Relaxed structures: Fdd2 Au2O3(010) on Pnma TcP3(100)

4 cells of Au2O3(010) on 5 of TcP3(100), with [103] along [02-1]; the film is strained by +3.3% and −4.9% in the plane and +0.8% along its normal. The learned potential PET-MAD placed the film on the substrate, for up to three pairs of terminations. DFT then relaxed up to 6 Å on each side of the interface, with the rest of the substrate held and the rest of the film rigid, and the same atoms of each slab alone.

The interface (56 Au, 84 O, 90 P and 30 Tc atoms), relaxed in r2SCAN+rVV10:
260
Lattice="-6.2111 5.1293 0 -9.3166 -5.1293 0 0 0 57.6" pbc="T T F"
P -10.105 -2.682 6.615
P -7 -2.682 6.615
P -10.105 2.448 6.615
P -7 2.448 6.615
P -3.894 2.448 6.615
Tc -8.55 -4.248 7.517
Tc -11.655 0.881 7.517
Tc -8.55 0.881 7.517
Tc -5.444 0.881 7.517
Tc -2.339 0.881 7.517
P -13.208 -0.877 7.832
P -10.103 -0.877 7.832
P -6.997 -0.877 7.832
P -3.892 -0.877 7.832
P -6.997 4.252 7.832
P -8.542 -3.274 9.504
P -11.647 1.855 9.504
P -8.542 1.855 9.504
P -5.436 1.855 9.504
P -2.331 1.855 9.504
P -13.201 -1.76 9.877
P -10.096 -1.76 9.877
P -6.99 -1.76 9.877
P -3.885 -1.76 9.877
P -6.99 3.37 9.877
P -8.54 -4.209 11.504
P -11.646 0.92 11.504
P -8.54 0.92 11.504
P -5.435 0.92 11.504
P -2.329 0.92 11.504
Tc -13.198 -0.766 11.994
Tc -10.093 -0.766 11.994
Tc -6.987 -0.766 11.994
Tc -3.882 -0.766 11.994
Tc -6.987 4.364 11.994
P -11.646 -2.452 12.86
P -8.54 -2.452 12.86
P -5.435 -2.452 12.86
P -8.54 2.677 12.86
P -5.435 2.677 12.86
P -13.198 0.112 14.19
P -10.093 0.112 14.19
P -6.987 0.112 14.19
P -3.882 0.113 14.19
P -0.776 0.112 14.19
Tc -8.54 -3.33 15.055
Tc -11.646 1.799 15.055
Tc -8.54 1.799 15.055
Tc -5.435 1.799 15.055
Tc -2.329 1.799 15.055
P -13.198 -1.644 15.545
P -10.093 -1.644 15.545
P -6.987 -1.644 15.545
P -3.882 -1.644 15.545
P -6.987 3.485 15.545
P -8.54 -4.376 17.169
P -11.646 0.754 17.169
P -8.54 0.754 17.169
P -5.435 0.754 17.169
P -2.329 0.754 17.169
P -13.198 -0.754 17.552
P -10.093 -0.754 17.552
P -6.987 -0.754 17.552
P -3.882 -0.754 17.552
P -6.987 4.376 17.552
P -8.54 -3.485 19.176
P -11.646 1.644 19.176
P -8.54 1.644 19.176
P -5.435 1.644 19.176
P -2.329 1.644 19.176
Tc -13.198 -1.799 19.666
Tc -10.093 -1.799 19.666
Tc -6.987 -1.799 19.666
Tc -3.882 -1.799 19.666
Tc -6.987 3.33 19.666
P -14.751 -0.113 20.531
P -11.646 -0.113 20.531
P -8.54 -0.112 20.531
P -5.435 -0.113 20.531
P -2.329 -0.112 20.531
P -10.093 -2.677 21.861
P -6.987 -2.677 21.861
P -10.093 2.452 21.861
P -6.987 2.452 21.861
P -3.882 2.452 21.861
Tc -8.54 -4.364 22.727
Tc -11.646 0.766 22.727
Tc -8.54 0.766 22.727
Tc -5.435 0.766 22.727
Tc -2.329 0.766 22.727
P -13.206 -0.92 23.247
P -10.083 -0.91 23.237
P -6.966 -0.933 23.225
P -3.892 -0.924 23.216
P -6.994 4.215 23.21
P -8.529 -3.342 24.787
P -8.527 1.824 24.809
P -5.483 1.821 24.797
P -2.332 1.843 24.831
P -11.603 1.696 24.927
P -6.924 -1.892 25.238
P -3.888 -1.841 25.233
P -7.015 3.364 25.226
P -13.256 -1.841 25.285
P -10.044 -1.822 25.274
P -8.554 -4.372 26.693
P -5.542 0.893 26.756
P -8.501 0.958 26.804
P -2.308 0.97 26.812
P -11.584 0.399 26.878
Tc -3.875 -0.711 27.167
Tc -7.052 -0.819 27.285
Tc -7.089 4.34 27.271
Tc -13.453 -0.958 27.376
Tc -9.704 -0.895 27.472
P -8.268 -2.701 27.967
P -11.554 -2.395 28.107
P -5.649 2.611 28.117
P -8.697 2.768 28.083
P -5.44 -1.354 28.761
O -8.356 -0.317 29.023
Au -10.918 0.896 29.064
O -1.107 -0.174 29.39
O -13.214 -0.132 29.434
O -4.653 -0.102 29.411
O -8.857 2.393 29.538
Au -8.232 -3.743 29.958
O -5.505 -2.256 30.04
Au -2.39 1.35 29.977
Au -6.26 1.609 30.023
O -9.473 -2.323 30.538
O -3.895 2.473 30.575
Au -8.209 -0.936 31.02
Au -6.643 3.976 31.047
Au -12.317 -1.006 31.098
Au -4.163 -1.056 31.177
O -11.085 0.554 31.42
O -6.875 0.47 31.628
O -14.693 0.432 31.733
O -2.826 0.283 31.796
O -11.572 -2.125 32.645
O -7.755 -2.096 32.659
O -9.991 2.901 32.718
O -6.093 2.923 32.681
Au -11.468 1.565 33.114
Au -9.092 -3.545 33.2
Au -3.583 1.541 33.212
Au -7.507 1.564 33.186
O -12.572 0.11 33.786
O -8.675 0.128 33.8
O -4.752 0.103 33.825
O -0.881 0.111 33.832
Au -11.162 -1.142 34.344
Au -7.297 -1.153 34.361
Au -3.401 -1.189 34.397
Au -5.713 3.964 34.362
O -9.668 -2.529 34.801
O -5.786 -2.529 34.801
O -8.115 2.6 34.801
O -4.233 2.6 34.801
O -14.719 0.033 35.971
O -10.837 0.033 35.971
O -6.955 0.033 35.971
O -3.073 0.033 35.971
Au -10.009 -3.729 36.411
Au -12.338 1.4 36.411
Au -8.456 1.4 36.411
Au -4.574 1.4 36.411
O -11.393 -2.45 36.968
O -7.511 -2.45 36.968
O -9.84 2.68 36.968
O -5.958 2.68 36.968
Au -14.125 -1 37.598
Au -10.243 -1 37.598
Au -6.361 -1 37.598
Au -2.48 -1 37.598
O -12.738 0.399 38.11
O -8.856 0.399 38.11
O -4.974 0.399 38.11
O -1.092 0.399 38.11
O -9.629 -2.166 39.141
O -5.747 -2.166 39.141
O -8.077 2.964 39.141
O -4.195 2.964 39.141
Au -11.019 -3.564 39.654
Au -7.137 -3.564 39.654
Au -9.466 1.566 39.654
Au -5.584 1.566 39.654
O -14.495 0.114 40.281
O -10.613 0.114 40.281
O -6.731 0.114 40.281
O -2.85 0.114 40.281
Au -13.116 -1.167 40.84
Au -9.234 -1.167 40.84
Au -5.352 -1.167 40.84
Au -7.681 3.963 40.84
O -11.609 -2.529 41.281
O -7.727 -2.529 41.281
O -10.056 2.6 41.281
O -6.174 2.6 41.281
O -12.778 0.033 42.451
O -8.896 0.033 42.451
O -5.014 0.033 42.451
O -1.132 0.033 42.451
Au -8.068 -3.729 42.891
Au -10.397 1.4 42.891
Au -6.515 1.4 42.891
Au -2.633 1.4 42.891
O -9.452 -2.45 43.447
O -5.57 -2.45 43.447
O -7.899 2.68 43.447
O -4.017 2.68 43.447
Au -12.184 -1 44.077
Au -8.302 -1 44.077
Au -4.42 -1 44.077
Au -6.75 4.129 44.077
O -14.679 0.399 44.589
O -10.797 0.399 44.589
O -6.915 0.399 44.589
O -3.033 0.399 44.589
O -11.57 -2.166 45.621
O -7.688 -2.166 45.621
O -10.018 2.964 45.621
O -6.136 2.964 45.621
Au -9.068 -3.567 46.143
Au -11.397 1.562 46.143
Au -7.516 1.562 46.143
Au -3.634 1.562 46.143
O -12.532 0.101 46.758
O -8.65 0.101 46.758
O -4.768 0.101 46.758
O -0.886 0.101 46.758
Au -11.14 -1.168 47.312
Au -7.258 -1.168 47.312
Au -3.377 -1.168 47.312
Au -5.706 3.961 47.312
O -9.646 -2.528 47.767
O -5.764 -2.528 47.767
O -8.093 2.601 47.767
O -4.211 2.601 47.767
O -14.608 0.043 48.86
O -10.726 0.043 48.86
O -6.844 0.043 48.86
O -2.962 0.043 48.86
Au -9.843 -3.75 49.437
Au -12.172 1.379 49.437
Au -8.29 1.379 49.437
Au -4.409 1.379 49.437
O -11.18 -2.463 50.105
O -7.298 -2.463 50.105
O -9.627 2.667 50.105
O -5.745 2.667 50.105
Au -13.825 -1.006 50.492
Au -9.943 -1.006 50.492
Au -6.061 -1.006 50.492
Au -2.179 -1.006 50.492
O -12.432 0.246 51.012
O -8.55 0.246 51.012
O -4.668 0.246 51.012
O -0.786 0.246 51.012

The strained slab of Fdd2 Au2O3(010) alone (56 Au and 84 O atoms), relaxed in r2SCAN+rVV10:
140
Lattice="-6.2111 5.1293 0 -9.3166 -5.1293 0 0 0 34.56" pbc="T T F"
O -12.392 0.17 6.575
O -8.511 0.17 6.575
O -4.629 0.171 6.575
O -0.747 0.17 6.575
Au -7.649 -3.723 7.036
Au -9.978 1.406 7.037
Au -6.096 1.406 7.037
Au -2.214 1.406 7.037
O -9.15 -2.468 7.34
O -5.269 -2.467 7.341
O -7.598 2.662 7.34
O -3.716 2.662 7.341
Au -11.986 -0.985 8.076
Au -8.104 -0.985 8.076
Au -4.222 -0.984 8.076
Au -6.551 4.145 8.076
O -14.558 0.362 8.739
O -10.676 0.362 8.739
O -6.794 0.362 8.739
O -2.912 0.362 8.739
O -11.534 -2.192 9.68
O -7.652 -2.192 9.68
O -9.981 2.938 9.68
O -6.099 2.937 9.68
Au -9.025 -3.586 10.205
Au -11.354 1.544 10.205
Au -7.472 1.544 10.205
Au -3.59 1.544 10.205
O -12.505 0.097 10.837
O -8.623 0.097 10.837
O -4.741 0.097 10.837
O -0.859 0.097 10.837
Au -11.136 -1.192 11.373
Au -7.254 -1.192 11.373
Au -3.372 -1.192 11.373
Au -5.701 3.938 11.373
O -9.65 -2.556 11.813
O -5.769 -2.556 11.813
O -8.098 2.573 11.813
O -4.216 2.573 11.813
O -14.701 0.005 12.983
O -10.819 0.005 12.983
O -6.937 0.005 12.983
O -3.056 0.005 12.983
Au -9.992 -3.756 13.423
Au -12.321 1.373 13.423
Au -8.439 1.373 13.423
Au -4.557 1.373 13.423
O -11.376 -2.477 13.979
O -7.494 -2.477 13.979
O -9.823 2.652 13.979
O -5.941 2.652 13.979
Au -14.108 -1.028 14.61
Au -10.226 -1.028 14.61
Au -6.344 -1.028 14.61
Au -2.462 -1.028 14.61
O -12.721 0.372 15.122
O -8.839 0.372 15.122
O -4.957 0.372 15.122
O -1.075 0.372 15.122
O -9.612 -2.193 16.153
O -5.73 -2.193 16.153
O -8.059 2.936 16.153
O -4.177 2.936 16.153
Au -11.001 -3.591 16.666
Au -7.119 -3.591 16.666
Au -9.449 1.538 16.666
Au -5.567 1.538 16.666
O -14.478 0.087 17.293
O -10.596 0.087 17.293
O -6.714 0.087 17.293
O -2.832 0.087 17.293
Au -13.098 -1.194 17.852
Au -9.216 -1.194 17.852
Au -5.334 -1.194 17.852
Au -7.663 3.935 17.852
O -11.591 -2.556 18.292
O -7.709 -2.556 18.292
O -10.039 2.573 18.292
O -6.157 2.573 18.292
O -12.76 0.005 19.462
O -8.878 0.005 19.462
O -4.996 0.005 19.462
O -1.115 0.005 19.462
Au -8.051 -3.756 19.902
Au -10.38 1.373 19.902
Au -6.498 1.373 19.902
Au -2.616 1.373 19.902
O -9.435 -2.477 20.459
O -5.553 -2.477 20.459
O -7.882 2.652 20.459
O -4 2.652 20.459
Au -12.167 -1.028 21.089
Au -8.285 -1.027 21.089
Au -4.403 -1.028 21.089
Au -6.732 4.102 21.089
O -14.661 0.372 21.601
O -10.78 0.372 21.601
O -6.898 0.372 21.601
O -3.016 0.372 21.601
O -11.553 -2.193 22.632
O -7.671 -2.193 22.632
O -10 2.936 22.632
O -6.118 2.936 22.632
Au -9.051 -3.595 23.155
Au -11.38 1.534 23.155
Au -7.498 1.534 23.155
Au -3.616 1.534 23.155
O -12.515 0.073 23.77
O -8.633 0.073 23.77
O -4.751 0.073 23.77
O -0.869 0.073 23.77
Au -11.123 -1.196 24.324
Au -7.241 -1.196 24.324
Au -3.359 -1.196 24.324
Au -5.688 3.933 24.324
O -9.628 -2.555 24.779
O -5.747 -2.555 24.779
O -8.076 2.574 24.779
O -4.194 2.574 24.779
O -14.591 0.015 25.872
O -10.709 0.015 25.872
O -6.827 0.015 25.872
O -2.945 0.015 25.872
Au -9.826 -3.778 26.449
Au -12.155 1.351 26.449
Au -8.273 1.351 26.449
Au -4.391 1.351 26.449
O -11.163 -2.49 27.117
O -7.281 -2.49 27.117
O -9.61 2.639 27.117
O -5.728 2.639 27.117
Au -13.807 -1.033 27.503
Au -9.926 -1.033 27.503
Au -6.044 -1.033 27.503
Au -2.162 -1.033 27.503
O -12.415 0.218 28.023
O -8.533 0.218 28.023
O -4.651 0.218 28.023
O -0.769 0.218 28.023
